Relaxed crystal structures

Co4GeSi7 (P-43m), relaxed in r2SCAN:
{"group": "P-43m", "cell": {"a": 5.347}, "sites": [["Co", "4e", 0.2532, 0.2532, 0.2532], ["Ge", "1a", 0, 0, 0], ["Si", "1b", 0.5, 0.5, 0.5], ["Si", "3c", 0, 0.5, 0.5], ["Si", "3d", 0.5, 0, 0]]}

Co4Sn7Ge (Amm2), relaxed in r2SCAN:
{"group": "Amm2", "cell": {"a": 5.402, "b": 8.822, "c": 8.867}, "sites": [["Co", "8f", 0.2449, 0.2446, 0.248], ["Ge", "2a", 0, 0, 0.1686], ["Sn", "2a", 0, 0, 0.8418], ["Sn", "4d", 0, 0.1661, 0.5001], ["Sn", "2b", 0.5, 0, 0.6664], ["Sn", "2b", 0.5, 0, 0.3279], ["Sn", "4e", 0.5, 0.1668, -0.0015]]}

CoGeTe (R3), relaxed in r2SCAN:
{"group": "R3", "cell": {"a": 8.493, "c": 10.787}, "sites": [["Co", "3a", 0, 0, 0], ["Co", "9b", 0.0084, 0.4852, 0.0091], ["Ge", "3a", 0, 0, 0.3778], ["Ge", "9b", 0.1017, 0.432, 0.5452], ["Te", "3a", 0, 0, 0.6312], ["Te", "9b", 0.0107, 0.7565, 0.1304]]}

Co18Ag20Ge3 (P-3), relaxed in r2SCAN:
{"group": "P-3", "cell": {"a": 4.981, "c": 27.46}, "sites": [["Co", "1a", 0, 0, 0], ["Co", "3e", 0.5, 0, 0], ["Co", "2d", "1/3", "2/3", 0.0737], ["Co", "6g", 0.8371, 0.1673, 0.0733], ["Ge", "2d", "2/3", "1/3", 0.1531], ["Co", "6g", 0.159, 0.8233, 0.1468], ["Ag", "6g", 0.3312, -0.0017, 0.2384], ["Ag", "6g", 0.6663, 0.0007, 0.3254], ["Ag", "6g", 0.332, -0.0003, 0.4124], ["Ge", "1b", 0, 0, 0.5], ["Ag", "2d", "1/3", "2/3", 0.5002]]}

Co18Au20Ge3 (P-3), relaxed in r2SCAN:
{"group": "P-3", "cell": {"a": 4.983, "c": 27.766}, "sites": [["Co", "1a", 0, 0, 0], ["Co", "3e", 0.5, 0, 0], ["Co", "2d", "1/3", "2/3", 0.0731], ["Co", "6g", 0.8367, 0.1667, 0.0725], ["Ge", "2d", "2/3", "1/3", 0.1515], ["Co", "6g", 0.1622, 0.8268, 0.145], ["Au", "6g", 0.3281, -0.0047, 0.2351], ["Au", "6g", 0.6672, 0.001, 0.3236], ["Au", "6g", 0.3325, 0, 0.412], ["Ge", "1b", 0, 0, 0.5], ["Au", "2d", "1/3", "2/3", 0.4998]]}

Co17Ag20GaGe3 (P-3), relaxed in r2SCAN:
{"group": "P-3", "cell": {"a": 4.998, "c": 27.335}, "sites": [["Ge", "1a", 0, 0, 0], ["Co", "3e", 0.5, 0, 0], ["Co", "2d", "1/3", "2/3", 0.0756], ["Co", "6g", 0.8339, 0.1661, 0.0751], ["Ge", "2d", "2/3", "1/3", 0.1489], ["Co", "6g", 0.1682, 0.8315, 0.1498], ["Ag", "2c", 0, 0, 0.2368], ["Ag", "2d", "1/3", "2/3", 0.2372], ["Ag", "2d", "2/3", "1/3", 0.2426], ["Ag", "6g", 0.6665, -0.0029, 0.3262], ["Ag", "6g", 0.3304, -0.0006, 0.4134], ["Ga", "1b", 0, 0, 0.5], ["Ag", "2d", "1/3", "2/3", 0.5003]]}

Co18Au20Ge3 (P-3), relaxed in r2SCAN:
{"group": "P-3", "cell": {"a": 4.993, "c": 27.644}, "sites": [["Co", "1a", 0, 0, 0], ["Co", "3e", 0.5, 0, 0], ["Co", "2d", "1/3", "2/3", 0.0726], ["Co", "6g", 0.8363, 0.1637, 0.0727], ["Ge", "2d", "2/3", "1/3", 0.1473], ["Co", "6g", 0.1651, 0.8346, 0.1468], ["Au", "2c", 0, 0, 0.2317], ["Au", "2d", "1/3", "2/3", 0.2308], ["Au", "2d", "2/3", "1/3", 0.2405], ["Au", "6g", 0.6667, -0.0058, 0.3234], ["Au", "6g", 0.3325, -0.0003, 0.4117], ["Ge", "1b", 0, 0, 0.5], ["Au", "2d", "1/3", "2/3", 0.5004]]}

Co27Ag20Ge25Si (P-62m), relaxed in r2SCAN:
{"group": "P-62m", "cell": {"a": 4.952, "c": 50.162}, "sites": [["Ge", "1a", 0, 0, 0], ["Co", "3f", 0.4678, 0, 0], ["Ge", "4h", "1/3", "2/3", 0.038], ["Ge", "2e", 0, 0, 0.0761], ["Co", "6i", 0.4683, 0, 0.0761], ["Ge", "4h", "1/3", "2/3", 0.1141], ["Ge", "2e", 0, 0, 0.1521], ["Co", "6i", 0.4681, 0, 0.1521], ["Ge", "4h", "1/3", "2/3", 0.1902], ["Ge", "2e", 0, 0, 0.2284], ["Co", "6i", 0.4679, 0, 0.2284], ["Ge", "4h", "1/3", "2/3", 0.2659], ["Ge", "2e", 0, 0, 0.3093], ["Co", "6i", 0.4996, 0, 0.3064], ["Ag", "2e", 0, 0, 0.3604], ["Ag", "4h", "1/3", "2/3", 0.3548], ["Ag", "6i", 0.3403, 0, 0.4049], ["Ag", "6i", 0.6705, 0, 0.4527], ["Si", "1b", 0, 0, 0.5], ["Ag", "2d", "1/3", "2/3", 0.5]]}

Co18Au20Ge3 (P3), relaxed in r2SCAN:
{"group": "P3", "cell": {"a": 4.995, "c": 27.567}, "sites": [["Co", "1a", 0, 0, 0], ["Co", "3d", 0.4995, -0.001, 0.0001], ["Co", "1b", "1/3", "2/3", 0.0748], ["Co", "1c", "2/3", "1/3", 0.928], ["Co", "3d", 0.8363, 0.164, 0.0727], ["Co", "3d", 0.1635, 0.8364, 0.9271], ["Ge", "1c", "2/3", "1/3", 0.1471], ["Ge", "1b", "1/3", "2/3", 0.8529], ["Co", "3d", 0.165, 0.8335, 0.1471], ["Co", "3d", 0.8347, 0.1655, 0.8525], ["Au", "1a", 0, 0, 0.2317], ["Au", "1a", 0, 0, 0.7673], ["Ge", "1b", "1/3", "2/3", 0.224], ["Au", "1c", "2/3", "1/3", 0.7682], ["Au", "1c", "2/3", "1/3", 0.2414], ["Au", "1b", "1/3", "2/3", 0.7593], ["Au", "3d", 0.6672, -0.0045, 0.3246], ["Au", "3d", 0.3337, 0.0049, 0.6758], ["Au", "3d", 0.3333, -0.0017, 0.4126], ["Au", "3d", 0.667, 0.0005, 0.5878], ["Au", "1a", 0, 0, 0.4999], ["Au", "1b", "1/3", "2/3", 0.5009], ["Au", "1c", "2/3", "1/3", 0.4997]]}

Co18Au20Ge3 (I4/mmm), relaxed in r2SCAN:
{"group": "I4/mmm", "cell": {"a": 2.857, "c": 145.703}, "sites": [["Ge", "2a", 0, 0, 0], ["Co", "4e", 0, 0, 0.4904], ["Co", "4e", 0, 0, 0.0194], ["Co", "4e", 0, 0, 0.4715], ["Co", "4e", 0, 0, 0.038], ["Co", "4e", 0, 0, 0.4526], ["Co", "4e", 0, 0, 0.0567], ["Co", "4e", 0, 0, 0.4338], ["Co", "4e", 0, 0, 0.0753], ["Co", "4e", 0, 0, 0.4151], ["Ge", "4e", 0, 0, 0.0951], ["Au", "4e", 0, 0, 0.3894], ["Au", "4e", 0, 0, 0.1255], ["Au", "4e", 0, 0, 0.3599], ["Au", "4e", 0, 0, 0.1547], ["Au", "4e", 0, 0, 0.3306], ["Au", "4e", 0, 0, 0.1841], ["Au", "4e", 0, 0, 0.3013], ["Au", "4e", 0, 0, 0.2134], ["Au", "4e", 0, 0, 0.272], ["Au", "4e", 0, 0, 0.2427]]}
